Relaxed structures from a DFT study of interstitial Ta in Ta2Si (I4/mcm)

They can include metastable forms and reference structures, such as a clean host or a free molecule. Learned potentials proposed many of the starting structures, and made any amorphous part.

A periodic cell (Si32Ta65), relaxed in r2SCAN:
97
Lattice="0 12.332 0 -12.332 0 0 -6.166 6.166 10.1026" pbc="T T T"
Ta -2.076 5.155 0.001
Si -9.299 3.107 1.215
Si -6.173 6.201 1.237
Si -3.032 9.153 1.201
Si -9.253 9.253 1.244
Si -12.255 12.29 1.223
Si -6.167 12.367 1.233
Si -3.118 3.078 1.272
Si -12.336 6.154 1.26
Ta -5.667 2.624 2.45
Ta -11.331 2.064 2.519
Ta -13.359 4.062 2.528
Ta -7.438 4.331 2.532
Ta -10.281 5.172 2.523
Ta -4.065 5.185 2.527
Ta -2.073 7.129 2.522
Ta -8.259 7.192 2.514
Ta -11.326 8.238 2.519
Ta -5.128 8.236 2.524
Ta -13.309 10.228 2.516
Ta -7.157 10.241 2.481
Ta -4.048 11.007 2.493
Ta -10.222 11.315 2.522
Ta -8.298 13.349 2.462
Ta -1.796 13.326 2.525
Si -4.122 13.324 2.574
Si -9.3 3.088 3.813
Si -3.122 3.071 3.776
Si -12.335 6.159 3.788
Si -6.178 6.205 3.816
Si -3.036 9.154 3.837
Si -9.243 9.252 3.784
Si -12.253 12.292 3.824
Ta -6.111 12.421 3.778
Ta -14.404 5.158 5.045
Ta -14.377 11.281 5.039
Ta -11.345 4.095 5.061
Ta -5.168 4.12 5.071
Ta -8.3 5.209 5.104
Ta -4.093 7.138 5.091
Ta -10.27 7.186 5.05
Ta -13.311 8.224 5.066
Ta -7.19 8.255 5.057
Ta -11.317 10.231 5.065
Ta -5.163 10.196 5.088
Ta -8.263 11.319 5.074
Ta -10.232 13.346 5.079
Ta -13.319 14.435 5.063
Ta -7.217 14.475 5.114
Ta -3.998 13.342 5.151
Si -12.331 6.161 6.323
Si -6.192 6.18 6.324
Si -15.402 9.242 6.323
Si -9.247 9.246 6.331
Si -12.33 12.331 6.307
Si -6.17 12.339 6.331
Si -9.278 15.432 6.34
Si -15.415 15.456 6.326
Ta -16.436 5.175 7.579
Ta -10.262 5.166 7.595
Ta -14.409 7.172 7.575
Ta -8.249 7.178 7.597
Ta -11.328 8.239 7.579
Ta -5.163 8.241 7.576
Ta -7.17 10.246 7.593
Ta -13.335 10.257 7.566
Ta -16.413 11.33 7.583
Ta -10.272 11.328 7.581
Ta -8.259 13.334 7.598
Ta -14.41 13.357 7.554
Ta -11.337 14.407 7.579
Ta -5.166 14.426 7.602
Ta -13.333 16.425 7.578
Ta -7.18 16.431 7.59
Si -12.337 6.171 8.845
Si -6.169 6.169 8.84
Si -15.431 9.264 8.822
Si -9.252 9.259 8.843
Si -12.354 12.344 8.822
Si -6.167 12.325 8.83
Si -15.41 15.421 8.829
Si -9.25 15.408 8.838
Ta -13.361 8.269 10.049
Ta -14.453 11.375 10.043
Ta -16.41 7.18 10.067
Ta -10.246 7.182 10.082
Ta -7.171 8.25 10.097
Ta -17.518 10.253 10.089
Ta -11.328 10.287 10.072
Ta -16.437 13.348 10.097
Ta -10.263 13.306 10.064
Ta -13.341 14.417 10.087
Ta -7.146 14.388 10.083
Ta -17.488 16.407 10.082
Ta -11.338 16.401 10.08
Ta -14.42 17.501 10.074
Ta -8.22 17.469 10.095

A periodic cell (Si32Ta65), relaxed in r2SCAN:
97
Lattice="0 12.332 0 -12.332 0 0 -6.166 6.166 10.1026" pbc="T T T"
Ta -11.311 4.09 0.017
Ta -10.249 7.171 0.032
Ta -4.106 7.163 0.002
Ta -0.995 8.24 0.03
Ta -11.328 10.263 0.015
Ta -2.033 11.289 0.025
Si -9.225 3.089 1.24
Si -2.938 3.132 1.177
Si -6.18 12.255 1.187
Si -12.326 6.166 1.278
Si -6.169 6.186 1.25
Si -3.088 9.221 1.254
Si -9.268 9.26 1.258
Si -12.306 12.341 1.272
Ta -4.914 1.942 2.013
Ta -7.2 4.159 2.435
Ta -4.029 11.318 2.43
Ta -11.297 2.099 2.531
Ta -13.306 4.097 2.54
Ta -10.256 5.157 2.53
Ta -4.071 5.181 2.488
Ta -8.259 7.177 2.529
Ta -2.076 7.167 2.526
Ta -5.155 8.235 2.532
Ta -11.329 8.251 2.528
Ta -7.198 10.192 2.484
Ta -13.324 10.254 2.53
Ta -10.229 11.349 2.535
Ta -8.221 13.406 2.513
Ta -2.049 13.361 2.486
Si -3.098 3.097 3.737
Si -6.164 2.426 3.788
Si -9.238 3.098 3.837
Si -12.333 6.181 3.787
Si -6.167 6.157 3.787
Si -9.258 9.259 3.799
Si -3.077 9.259 3.776
Si -12.333 12.349 3.787
Ta -6.167 12.274 3.787
Ta -11.361 4.097 5.034
Ta -14.411 5.157 5.043
Ta -10.258 7.167 5.048
Ta -4.075 7.178 5.046
Ta -7.179 8.235 5.043
Ta -13.338 8.251 5.046
Ta -11.343 10.254 5.045
Ta -14.437 11.349 5.039
Ta -13.37 14.431 5.043
Ta -5.134 4.16 5.14
Ta -8.263 5.181 5.086
Ta -5.136 10.191 5.091
Ta -8.305 11.319 5.145
Ta -10.286 13.362 5.088
Ta -4.114 13.406 5.062
Ta -7.421 14.274 5.56
Si -12.341 6.166 6.297
Si -6.166 6.186 6.325
Si -9.246 9.222 6.32
Si -15.398 9.26 6.317
Si -12.361 12.341 6.302
Si -15.441 15.42 6.334
Si -6.155 12.256 6.387
Si -9.396 15.464 6.397
Ta -14.418 7.171 7.542
Ta -11.339 8.24 7.545
Ta -10.301 11.29 7.55
Ta -16.419 5.169 7.598
Ta -10.278 5.178 7.583
Ta -8.229 7.163 7.572
Ta -5.136 8.227 7.58
Ta -7.152 10.207 7.625
Ta -13.339 10.263 7.56
Ta -16.399 11.326 7.617
Ta -14.418 13.338 7.575
Ta -11.391 14.397 7.619
Ta -5.187 14.398 7.647
Ta -13.356 16.422 7.557
Ta -7.21 16.439 7.594
Ta -8.323 13.255 7.744
Si -12.357 6.147 8.803
Si -6.155 6.152 8.841
Si -15.406 9.241 8.836
Si -9.237 9.255 8.812
Si -12.345 12.318 8.836
Si -15.427 15.407 8.841
Si -6.144 12.313 8.874
Si -9.263 15.421 8.864
Ta -10.177 7.089 9.932
Ta -13.315 8.232 10.03
Ta -16.415 7.172 10.101
Ta -7.11 8.231 10.058
Ta -11.291 10.273 10.083
Ta -14.414 11.335 10.079
Ta -8.223 11.344 10.094
Ta -13.365 14.393 10.097
Ta -11.348 16.373 10.052
Ta -14.434 17.492 10.06

A periodic cell (Si32Ta65), relaxed in r2SCAN:
97
Lattice="0 12.332 0 -12.332 0 0 -6.166 6.166 10.1026" pbc="T T T"
Ta -10.305 1.039 0.023
Ta -1.01 2.065 0.013
Ta -11.343 4.089 0.028
Ta -8.232 5.165 0
Ta -2.089 5.158 0.03
Ta -1.028 8.238 0.015
Si -6.17 6.143 1.248
Si -9.4 9.196 1.176
Si -3.113 9.24 1.239
Si -6.159 12.405 1.185
Si -9.25 3.107 1.252
Si -3.07 3.068 1.256
Si -12.344 6.162 1.276
Si -12.365 12.32 1.27
Ta -7.425 10.387 2.011
Ta -5.138 8.169 2.433
Ta -8.309 13.343 2.428
Ta -11.346 2.075 2.528
Ta -5.14 2.137 2.482
Ta -13.341 4.078 2.526
Ta -7.183 4.094 2.529
Ta -10.262 5.161 2.524
Ta -4.079 5.151 2.527
Ta -8.267 7.147 2.486
Ta -2.082 7.172 2.529
Ta -11.365 8.231 2.538
Ta -13.373 10.229 2.529
Ta -10.289 11.299 2.484
Ta -4.118 11.254 2.511
Ta -2.109 13.312 2.533
Si -9.241 9.231 3.735
Si -9.261 3.07 3.774
Si -3.081 3.07 3.796
Si -12.337 6.147 3.785
Si -6.171 6.171 3.785
Si -3.101 9.231 3.836
Si -6.171 9.903 3.785
Si -12.337 12.311 3.785
Ta -6.171 12.386 3.785
Ta -11.332 4.078 5.044
Ta -5.158 4.094 5.041
Ta -14.412 5.161 5.046
Ta -8.263 5.151 5.044
Ta -10.259 7.172 5.042
Ta -13.309 8.231 5.033
Ta -11.301 10.229 5.041
Ta -10.233 13.311 5.037
Ta -13.328 14.406 5.043
Ta -4.075 7.147 5.084
Ta -7.204 8.169 5.138
Ta -14.384 11.299 5.086
Ta -8.224 11.254 5.06
Ta -4.033 13.343 5.142
Ta -7.201 14.469 5.089
Ta -4.917 10.386 5.559
Si -6.172 6.143 6.323
Si -12.329 6.162 6.295
Si -9.229 9.24 6.332
Si -12.309 12.32 6.3
Si -15.423 15.439 6.318
Si -9.271 15.4 6.315
Si -15.273 9.196 6.395
Si -6.183 12.405 6.385
Ta -10.252 5.157 7.54
Ta -14.369 13.371 7.548
Ta -13.331 16.421 7.543
Ta -16.441 5.165 7.571
Ta -14.392 7.151 7.581
Ta -8.251 7.16 7.596
Ta -11.314 8.238 7.555
Ta -5.128 8.222 7.592
Ta -13.28 10.264 7.617
Ta -7.152 10.262 7.645
Ta -10.252 11.322 7.574
Ta -8.271 13.335 7.614
Ta -11.332 14.397 7.558
Ta -5.186 14.453 7.623
Ta -7.202 16.433 7.578
Ta -16.346 11.405 7.742
Si -12.313 6.181 8.801
Si -6.183 6.177 8.839
Si -9.243 9.254 8.839
Si -12.325 12.343 8.834
Si -15.433 15.406 8.811
Si -9.264 15.419 8.834
Si -15.407 9.24 8.862
Si -6.194 12.347 8.872
Ta -14.493 17.572 9.93
Ta -13.322 8.287 10.05
Ta -11.356 16.429 10.028
Ta -10.237 7.169 10.059
Ta -11.306 10.268 10.095
Ta -16.447 13.317 10.092
Ta -10.257 13.326 10.077
Ta -13.38 14.388 10.081
Ta -17.56 16.43 10.056
Ta -8.256 17.488 10.1

A periodic cell (Si32Ta65), relaxed in r2SCAN:
97
Lattice="0 12.332 0 -12.332 0 0 -6.166 6.166 10.1026" pbc="T T T"
Ta -4.108 0.985 0.035
Ta -5.177 4.067 0.01
Ta -8.258 5.136 0.035
Ta -2.074 5.158 0.012
Ta -10.234 7.192 0.035
Ta -4.086 7.17 0.012
Ta -0.983 8.261 0.01
Ta -2.052 11.343 0.035
Si -9.246 2.952 1.262
Si -3.08 3.075 1.262
Si -12.323 6.164 1.262
Si -6.17 6.164 1.262
Si -3.08 9.253 1.262
Si -9.246 9.375 1.262
Si -12.2 12.33 1.262
Ta -9.246 12.33 1.262
Si -6.292 12.33 1.262
Ta -11.291 2.043 2.541
Ta -5.153 2.058 2.541
Ta -13.315 4.067 2.514
Ta -7.186 4.091 2.541
Ta -10.234 5.136 2.49
Ta -4.086 5.158 2.512
Ta -8.258 7.192 2.49
Ta -2.074 7.17 2.512
Ta -11.306 8.237 2.541
Ta -5.177 8.261 2.514
Ta -13.339 10.269 2.541
Ta -7.201 10.285 2.541
Ta -4.108 11.342 2.49
Ta -2.052 13.318 2.49
Ta -10.438 11.138 2.979
Ta -8.054 13.522 2.98
Si -3.068 3.065 3.763
Si -12.313 6.152 3.762
Si -6.179 6.175 3.763
Si -3.092 9.263 3.763
Si -9.276 3.158 3.861
Si -9.216 9.17 3.861
Si -6.086 12.3 3.861
Si -12.406 12.36 3.861
Ta -5.135 4.109 5.006
Ta -14.402 5.154 5
Ta -4.09 7.174 5
Ta -13.357 8.219 5.006
Ta -11.331 4.095 5.055
Ta -8.236 5.183 5.069
Ta -10.257 7.144 5.069
Ta -7.161 8.233 5.055
Ta -5.149 10.245 5.055
Ta -14.431 11.319 5.069
Ta -8.22 11.303 5.112
Ta -4.061 13.34 5.069
Ta -10.272 13.356 5.112
Ta -13.343 14.415 5.055
Ta -11.381 10.195 5.191
Ta -7.111 14.465 5.191
Si -12.322 6.177 6.282
Si -6.17 6.152 6.282
Si -9.233 9.24 6.345
Si -15.4 9.254 6.282
Si -12.336 12.342 6.345
Si -6.156 12.317 6.345
Si -15.425 15.406 6.282
Si -9.259 15.42 6.345
Ta -5.215 8.299 7.435
Ta -13.277 16.361 7.435
Ta -16.439 5.138 7.515
Ta -14.386 7.19 7.515
Ta -10.227 5.154 7.558
Ta -8.265 7.174 7.558
Ta -11.315 8.249 7.572
Ta -13.327 10.261 7.572
Ta -7.191 10.275 7.62
Ta -16.422 11.349 7.558
Ta -10.256 11.32 7.627
Ta -14.402 13.31 7.558
Ta -8.236 13.34 7.627
Ta -11.301 14.385 7.621
Ta -5.165 14.399 7.572
Ta -7.177 16.411 7.572
Si -6.24 6.134 8.766
Si -12.252 6.194 8.766
Si -15.382 9.324 8.766
Si -15.442 15.336 8.766
Si -9.258 9.231 8.864
Si -12.345 12.318 8.864
Si -6.147 12.342 8.864
Si -9.234 15.429 8.864
Ta -16.604 7.356 9.647
Ta -14.22 17.304 9.647
Ta -13.367 8.209 10.086
Ta -7.173 8.224 10.086
Ta -17.473 10.257 10.086
Ta -13.352 14.403 10.086
Ta -11.319 16.436 10.086
Ta -17.457 16.451 10.086

A periodic cell (Si32Ta65), relaxed in r2SCAN:
97
Lattice="0 12.332 0 -12.332 0 0 -6.166 6.166 10.1026" pbc="T T T"
Ta -2.068 5.166 0.003
Ta -8.25 11.316 0.003
Ta -2.111 11.359 0.048
Si -9.266 3.087 1.235
Si -6.171 6.182 1.235
Si -3.032 9.158 1.217
Si -12.242 12.28 1.217
Si -3.129 3.078 1.257
Si -12.317 6.165 1.261
Si -9.249 9.233 1.261
Si -6.162 12.377 1.257
Ta -3.784 13.032 2.297
Ta -11.274 2.066 2.528
Ta -5.512 2.428 2.51
Ta -13.342 4.113 2.532
Ta -7.3 4.215 2.52
Ta -10.252 5.166 2.523
Ta -4.086 5.155 2.52
Ta -2.064 7.117 2.528
Ta -8.25 7.168 2.523
Ta -5.151 8.19 2.528
Ta -11.337 8.253 2.531
Ta -13.341 10.257 2.537
Ta -7.197 10.257 2.532
Ta -10.201 11.312 2.528
Ta -8.239 13.334 2.52
Ta -4.394 10.73 2.623
Ta -13.814 13.642 2.623
Si -9.254 3.085 3.812
Si -3.118 3.061 3.77
Si -12.321 6.165 3.792
Si -6.169 6.17 3.812
Si -9.249 9.237 3.792
Si -6.145 12.366 3.77
Si -3.018 9.125 3.877
Si -12.21 12.265 3.877
Ta -10.262 7.178 5.048
Ta -14.403 11.319 5.027
Ta -11.308 4.104 5.057
Ta -5.167 4.096 5.074
Ta -14.409 5.157 5.055
Ta -8.263 5.179 5.076
Ta -4.093 7.126 5.104
Ta -13.312 8.223 5.074
Ta -7.188 8.224 5.057
Ta -11.307 10.227 5.074
Ta -5.208 10.194 5.149
Ta -8.242 11.325 5.055
Ta -10.21 13.341 5.104
Ta -4.1 13.347 5.076
Ta -7.181 14.415 5.074
Ta -13.279 14.456 5.149
Si -12.34 6.152 6.315
Si -6.187 6.159 6.333
Si -15.409 9.247 6.325
Si -9.236 9.256 6.315
Si -12.331 12.324 6.325
Si -6.179 12.338 6.31
Si -15.422 15.427 6.31
Si -9.243 15.435 6.333
Ta -11.352 8.268 7.535
Ta -16.441 5.153 7.59
Ta -10.268 5.167 7.575
Ta -14.435 7.175 7.561
Ta -8.251 7.184 7.575
Ta -5.16 8.227 7.588
Ta -13.356 10.271 7.572
Ta -7.167 10.263 7.579
Ta -16.426 11.331 7.576
Ta -10.26 11.351 7.561
Ta -14.415 13.342 7.576
Ta -8.237 13.357 7.59
Ta -11.312 14.408 7.588
Ta -5.161 14.409 7.578
Ta -13.347 16.415 7.579
Ta -7.182 16.43 7.612
Si -12.395 6.157 8.817
Si -15.431 9.262 8.828
Si -9.242 9.311 8.817
Si -12.346 12.347 8.828
Si -6.164 12.329 8.835
Si -15.413 15.412 8.835
Si -6.184 6.161 8.854
Si -9.245 15.432 8.854
Ta -10.358 7.274 9.852
Ta -16.393 7.162 10.065
Ta -13.369 8.256 10.053
Ta -7.177 8.254 10.082
Ta -17.505 10.254 10.09
Ta -11.341 10.285 10.053
Ta -14.438 11.354 10.075
Ta -16.432 13.348 10.097
Ta -10.247 13.309 10.065
Ta -13.338 14.421 10.09
Ta -7.15 14.393 10.092
Ta -17.478 16.398 10.092
Ta -11.338 16.424 10.082

A periodic cell (Si32Ta65), relaxed in r2SCAN:
97
Lattice="0 12.332 0 -12.332 0 0 -6.166 6.166 10.1026" pbc="T T T"
Ta -11.319 4.108 0.026
Ta -8.254 5.153 0.032
Ta -10.274 7.173 0.032
Ta -7.209 8.218 0.026
Si -3.128 3.157 1.171
Si -3.068 9.169 1.171
Si -12.27 12.299 1.172
Si -6.258 12.359 1.171
Si -9.252 3.064 1.27
Si -12.363 6.175 1.27
Si -6.165 6.151 1.27
Si -9.275 9.262 1.27
Ta -4.29 11.137 2.053
Ta -1.906 13.521 2.053
Ta -5.142 2.042 2.491
Ta -11.337 2.058 2.492
Ta -13.369 4.09 2.492
Ta -7.167 4.066 2.518
Ta -4.085 5.135 2.543
Ta -10.27 5.157 2.52
Ta -8.258 7.169 2.52
Ta -2.11 7.191 2.543
Ta -5.158 8.236 2.492
Ta -11.36 8.26 2.518
Ta -13.385 10.284 2.491
Ta -7.191 10.269 2.492
Ta -10.292 11.341 2.543
Ta -8.236 13.317 2.543
Si -3.098 2.951 3.77
Si -9.264 3.074 3.77
Si -12.353 6.163 3.77
Si -6.174 6.163 3.77
Si -9.264 9.252 3.77
Si -3.098 9.374 3.77
Si -12.475 12.329 3.77
Si -6.052 12.329 3.77
Ta -3.098 12.329 3.77
Ta -11.36 4.066 5.022
Ta -5.158 4.09 5.049
Ta -14.442 5.135 4.998
Ta -8.258 5.157 5.021
Ta -10.27 7.169 5.021
Ta -4.085 7.191 4.998
Ta -13.369 8.236 5.049
Ta -7.167 8.259 5.022
Ta -11.337 10.268 5.049
Ta -5.143 10.284 5.049
Ta -8.236 11.341 4.998
Ta -10.292 13.316 4.998
Ta -13.385 14.374 5.049
Ta -7.191 14.389 5.049
Ta -14.238 11.137 5.488
Ta -4.29 13.521 5.488
Si -12.363 6.151 6.271
Si -6.165 6.175 6.271
Si -9.252 9.262 6.271
Si -9.275 15.396 6.271
Si -15.46 9.169 6.369
Si -6.258 12.299 6.369
Si -12.27 12.359 6.369
Si -15.4 15.489 6.369
Ta -10.274 5.153 7.508
Ta -8.254 7.173 7.508
Ta -11.319 8.218 7.514
Ta -7.209 16.44 7.514
Ta -16.44 5.182 7.577
Ta -14.419 7.144 7.577
Ta -5.183 8.232 7.563
Ta -7.194 10.244 7.563
Ta -16.456 11.303 7.62
Ta -10.244 11.319 7.577
Ta -8.283 13.339 7.577
Ta -14.403 13.355 7.62
Ta -11.333 14.414 7.563
Ta -13.345 16.426 7.563
Ta -13.294 10.194 7.7
Ta -5.233 14.465 7.7
Si -12.354 6.176 8.79
Si -6.174 6.15 8.79
Si -9.276 9.253 8.79
Si -9.251 15.405 8.79
Si -15.442 9.239 8.853
Si -12.34 12.342 8.853
Si -6.188 12.316 8.853
Si -15.417 15.419 8.853
Ta -7.128 8.298 9.944
Ta -11.399 16.36 9.943
Ta -10.29 7.189 10.023
Ta -8.237 17.469 10.023
Ta -16.41 7.174 10.066
Ta -13.36 8.248 10.08
Ta -11.349 10.26 10.08
Ta -8.253 11.349 10.066
Ta -10.274 13.31 10.066
Ta -7.179 14.398 10.08
Ta -17.499 16.41 10.08
Ta -14.449 17.485 10.066

A periodic cell (Si32Ta65), relaxed in r2SCAN:
97
Lattice="0 12.332 0 -12.332 0 0 -6.166 6.166 10.1026" pbc="T T T"
Ta -10.276 1.04 0.029
Ta -1.009 2.084 0.036
Ta -11.321 4.105 0.035
Ta -2.054 5.149 0.029
Si -6.194 6.1 1.175
Si -9.325 9.231 1.174
Si -3.005 9.291 1.174
Si -6.135 12.421 1.174
Si -9.232 3.106 1.273
Si -3.098 3.083 1.273
Si -12.319 6.194 1.273
Si -12.342 12.327 1.273
Ta -4.974 8.07 2.055
Ta -7.357 10.453 2.056
Ta -11.325 2.088 2.523
Ta -5.177 2.067 2.546
Ta -13.337 4.101 2.523
Ta -7.152 4.122 2.546
Ta -10.234 5.191 2.521
Ta -4.104 5.168 2.495
Ta -8.209 7.216 2.494
Ta -2.072 7.2 2.495
Ta -11.303 8.273 2.546
Ta -13.359 10.248 2.546
Ta -10.258 11.321 2.495
Ta -4.12 11.305 2.494
Ta -2.096 13.33 2.521
Ta -8.225 13.354 2.494
Si -9.242 3.095 3.773
Si -3.088 3.095 3.773
Si -12.331 6.184 3.773
Si -6.165 6.307 3.773
Si -9.119 9.261 3.772
Ta -6.165 9.261 3.774
Si -3.211 9.261 3.773
Si -6.165 12.215 3.774
Si -12.331 12.337 3.773
Ta -11.325 4.101 5.024
Ta -5.177 4.122 5
Ta -14.428 5.191 5.025
Ta -13.359 8.273 5.001
Ta -11.303 10.248 5
Ta -10.234 13.33 5.025
Ta -13.337 14.42 5.024
Ta -7.152 14.399 5
Ta -8.225 5.167 5.052
Ta -10.258 7.2 5.052
Ta -4.12 7.216 5.052
Ta -14.404 11.321 5.052
Ta -8.21 11.305 5.052
Ta -4.104 13.354 5.052
Ta -7.358 8.068 5.49
Ta -4.973 10.452 5.491
Si -12.343 6.194 6.274
Si -12.319 12.327 6.274
Si -15.43 15.438 6.274
Si -9.232 15.415 6.274
Si -6.135 6.1 6.372
Si -15.337 9.231 6.372
Si -9.325 9.29 6.372
Si -6.195 12.421 6.372
Ta -10.276 5.15 7.517
Ta -14.386 13.372 7.517
Ta -11.321 14.416 7.511
Ta -13.341 16.437 7.511
Ta -16.412 5.164 7.566
Ta -14.4 7.176 7.566
Ta -5.139 8.234 7.623
Ta -11.35 8.25 7.58
Ta -13.311 10.271 7.58
Ta -7.191 10.287 7.623
Ta -10.261 11.346 7.566
Ta -8.25 13.357 7.566
Ta -5.154 14.446 7.58
Ta -7.175 16.407 7.58
Ta -8.3 7.126 7.702
Ta -16.362 11.396 7.702
Si -12.319 6.184 8.793
Si -12.343 12.337 8.793
Si -15.42 15.414 8.793
Si -9.241 15.439 8.793
Si -6.152 6.171 8.856
Si -15.407 9.248 8.856
Si -9.255 9.273 8.856
Si -6.177 12.35 8.856
Ta -10.195 13.291 9.947
Ta -14.466 17.562 9.946
Ta -13.357 14.4 10.026
Ta -11.305 16.453 10.026
Ta -10.246 7.191 10.083
Ta -13.341 8.28 10.069
Ta -11.32 10.241 10.069
Ta -14.416 11.33 10.083
Ta -16.427 13.341 10.083
Ta -7.145 14.416 10.069
Ta -17.516 16.437 10.069
Ta -8.234 17.512 10.083

A periodic cell (Si32Ta65), relaxed in r2SCAN:
97
Lattice="0 12.332 0 -12.332 0 0 -6.166 6.166 10.1026" pbc="T T T"
Ta -10.248 0.999 0.025
Ta -7.166 2.068 0.05
Ta -1.019 2.09 0.027
Ta -11.338 4.102 0.027
Ta -5.191 4.124 0.05
Ta -2.109 5.193 0.025
Ta -1.04 8.274 0.05
Ta -11.317 10.25 0.05
Si -9.255 3.096 1.277
Si -3.102 3.096 1.277
Si -12.345 6.186 1.277
Si -6.179 6.308 1.277
Si -9.133 9.262 1.277
Ta -6.178 9.262 1.277
Si -3.224 9.262 1.277
Si -6.178 12.216 1.277
Si -12.345 12.339 1.277
Ta -11.338 2.09 2.527
Ta -5.191 2.068 2.505
Ta -13.351 4.102 2.527
Ta -7.166 4.124 2.505
Ta -10.248 5.193 2.529
Ta -11.317 8.274 2.505
Ta -13.372 10.25 2.505
Ta -2.109 13.332 2.529
Ta -4.118 5.169 2.556
Ta -8.223 7.217 2.556
Ta -2.086 7.202 2.556
Ta -10.271 11.322 2.556
Ta -4.134 11.307 2.556
Ta -8.239 13.355 2.556
Ta -4.987 8.07 2.995
Ta -7.37 10.454 2.994
Si -9.245 3.108 3.778
Si -3.112 3.084 3.778
Si -12.333 6.195 3.778
Si -12.356 12.329 3.777
Si -6.208 6.102 3.876
Si -9.339 9.232 3.876
Si -3.018 9.292 3.876
Si -6.149 12.422 3.876
Ta -11.334 4.106 5.015
Ta -14.399 5.151 5.021
Ta -10.29 13.373 5.021
Ta -13.355 14.418 5.015
Ta -5.168 4.077 5.084
Ta -8.264 5.165 5.07
Ta -10.275 7.177 5.07
Ta -7.205 8.236 5.127
Ta -13.325 8.252 5.084
Ta -11.364 10.273 5.084
Ta -5.152 10.289 5.127
Ta -14.414 11.347 5.07
Ta -4.093 13.359 5.07
Ta -7.189 14.447 5.084
Ta -4.043 7.127 5.207
Ta -8.314 11.397 5.206
Si -12.357 6.186 6.297
Si -12.332 12.338 6.297
Si -15.434 15.441 6.297
Si -9.255 15.415 6.297
Si -6.191 6.172 6.36
Si -9.268 9.249 6.36
Si -15.421 9.275 6.36
Si -6.166 12.352 6.36
Ta -10.209 5.231 7.45
Ta -14.48 13.293 7.45
Ta -11.318 14.402 7.53
Ta -13.371 16.454 7.53
Ta -16.441 5.181 7.587
Ta -14.43 7.193 7.587
Ta -8.233 7.207 7.636
Ta -11.334 8.281 7.573
Ta -5.168 8.252 7.642
Ta -13.355 10.242 7.573
Ta -7.189 10.272 7.642
Ta -16.456 11.317 7.636
Ta -10.259 11.332 7.587
Ta -8.248 13.343 7.587
Ta -5.198 14.418 7.573
Ta -7.159 16.439 7.573
Si -12.374 6.256 8.781
Si -12.315 12.268 8.781
Si -9.184 15.398 8.781
Si -15.505 15.458 8.781
Si -6.167 6.163 8.879
Si -15.411 9.25 8.879
Si -9.278 9.274 8.879
Si -6.19 12.361 8.879
Ta -13.537 14.236 9.662
Ta -11.153 16.62 9.662
Ta -10.284 7.189 10.101
Ta -14.405 11.335 10.101
Ta -16.438 13.368 10.101
Ta -10.3 13.383 10.101
Ta -14.389 17.473 10.101
Ta -8.252 17.489 10.101

A periodic cell (Si32Ta65), relaxed in r2SCAN:
97
Lattice="0 12.332 0 -12.332 0 0 -6.166 6.166 10.1026" pbc="T T T"
Ta -4.075 1.028 0.003
Ta -10.276 7.158 0.003
Ta -10.227 0.978 0.077
Si -9.298 3.17 1.226
Si -6.16 6.124 1.237
Si -9.245 9.204 1.23
Si -3.041 9.243 1.237
Si -6.121 12.328 1.23
Si -12.418 12.381 1.226
Si -3.085 3.091 1.265
Si -12.34 6.169 1.265
Ta -8.243 11.327 2.216
Ta -11.349 2.101 2.545
Ta -5.17 2.086 2.536
Ta -13.339 4.09 2.537
Ta -7.201 4.105 2.532
Ta -4.078 5.14 2.53
Ta -10.263 5.203 2.529
Ta -8.249 7.13 2.531
Ta -2.056 7.161 2.53
Ta -4.92 8.003 2.516
Ta -11.335 8.253 2.536
Ta -13.353 10.284 2.532
Ta -4.047 11.333 2.531
Ta -2.12 13.347 2.529
Ta -10.629 11.307 2.624
Ta -8.223 13.712 2.624
Ta -6.651 9.735 2.684
Si -3.088 3.083 3.794
Si -6.156 6.134 3.818
Si -12.331 6.171 3.794
Si -3.051 9.24 3.818
Si -9.219 9.266 3.753
Si -6.183 12.302 3.753
Si -9.312 3.197 3.869
Si -12.446 12.396 3.869
Ta -8.237 11.321 5.014
Ta -11.353 4.109 5.08
Ta -5.159 4.083 5.056
Ta -14.398 5.15 5.052
Ta -8.235 5.194 5.096
Ta -4.052 7.135 5.104
Ta -10.252 7.18 5.05
Ta -13.332 8.242 5.056
Ta -7.164 8.21 5.095
Ta -11.358 10.235 5.086
Ta -5.127 10.247 5.095
Ta -14.442 11.319 5.096
Ta -4.097 13.335 5.051
Ta -10.274 13.357 5.059
Ta -13.357 14.436 5.08
Ta -7.151 14.441 5.086
Si -12.319 6.179 6.314
Si -6.142 6.154 6.338
Si -15.403 9.226 6.338
Si -9.239 9.25 6.3
Si -12.339 12.336 6.325
Si -6.167 12.322 6.3
Si -15.428 15.402 6.314
Si -9.253 15.422 6.325
Ta -13.307 16.39 7.544
Ta -16.416 5.134 7.585
Ta -10.228 5.158 7.572
Ta -14.383 7.168 7.585
Ta -8.223 7.173 7.585
Ta -5.143 8.226 7.611
Ta -11.317 8.256 7.567
Ta -13.342 10.255 7.588
Ta -7.167 10.251 7.572
Ta -16.422 11.306 7.585
Ta -10.253 11.323 7.559
Ta -14.407 13.311 7.572
Ta -8.24 13.337 7.559
Ta -11.311 14.394 7.579
Ta -5.172 14.401 7.567
Ta -7.172 16.425 7.588
Si -12.261 6.185 8.817
Si -9.25 9.256 8.825
Si -12.316 12.316 8.833
Si -6.173 12.333 8.825
Si -15.433 15.344 8.817
Si -9.233 15.399 8.833
Si -6.146 6.172 8.857
Si -15.421 9.229 8.857
Ta -14.394 17.478 9.749
Ta -13.323 8.265 10.098
Ta -7.19 8.268 10.09
Ta -11.323 10.236 10.09
Ta -17.516 10.274 10.09
Ta -14.413 11.346 10.071
Ta -8.227 11.31 10.094
Ta -10.211 13.295 10.057
Ta -13.322 14.379 10.078
Ta -7.153 14.406 10.09
Ta -17.513 16.406 10.098
Ta -11.296 16.405 10.078
Ta -8.263 17.497 10.071
